Relaxed surfaces of Be4Cu3Ag (P4/mmm)

Miller indices refer to the conventional cell with roughly a = 2.7 Å, c = 11.0 Å. A slab's termination, or an adsorbate's site, needn't be the most stable one. Unless it was free, the lattice is the bulk crystal's, which may come from another functional.

A (001) slab (1 Ag, 4 Be and 3 Cu atoms), relaxed in r2SCAN with the first 3 atoms held:
8
Lattice="2.7395 0 0 0 2.7395 0 0 0 23.7454" pbc="T T F"
Cu 1.37 1.37 10.114
Be 0 0 11.396
Cu 1.37 1.37 12.715
Ag 1.37 1.37 7.228
Be 0 0 8.827
Be 0 0 14.023
Cu 1.37 1.37 15.371
Be 0 0 16.448

A (110) slab (6 Ag, 24 Be and 18 Cu atoms), relaxed in r2SCAN:
48
Lattice="3.8743 0 0 0 11.0291 0 0 0 24.0857" pbc="T T F"
Ag 0 5.515 7.001
Cu 0 0 7.316
Be 1.937 1.309 7.306
Cu 0 2.573 7.254
Be 1.937 3.771 7.261
Be 1.937 7.259 7.261
Cu 0 8.456 7.254
Be 1.937 9.72 7.306
Be 0 3.89 9.041
Ag 1.937 5.515 9.042
Be 0 7.139 9.041
Be 0 1.332 9.145
Be 0 9.697 9.145
Cu 1.937 0 9.218
Cu 1.937 2.626 9.213
Cu 1.937 8.404 9.213
Cu 0 2.65 11.044
Ag 0 5.515 11.031
Cu 0 8.379 11.044
Cu 0 0 11.06
Be 1.937 1.34 11.131
Be 1.937 3.893 11.102
Be 1.937 7.136 11.102
Be 1.937 9.689 11.131
Cu 1.937 0 13.026
Be 0 1.34 12.954
Cu 1.937 2.65 13.042
Be 0 3.893 12.984
Be 0 7.136 12.984
Cu 1.937 8.379 13.042
Be 0 9.689 12.954
Ag 1.937 5.515 13.055
Cu 0 0 14.868
Be 1.937 1.332 14.941
Cu 0 2.626 14.873
Cu 0 8.404 14.873
Be 1.937 9.697 14.941
Be 1.937 3.89 15.045
Ag 0 5.515 15.043
Be 1.937 7.139 15.045
Cu 1.937 0 16.769
Be 0 1.309 16.78
Cu 1.937 2.573 16.831
Be 0 3.771 16.825
Be 0 7.259 16.825
Cu 1.937 8.456 16.831
Be 0 9.72 16.78
Ag 1.937 5.515 17.085
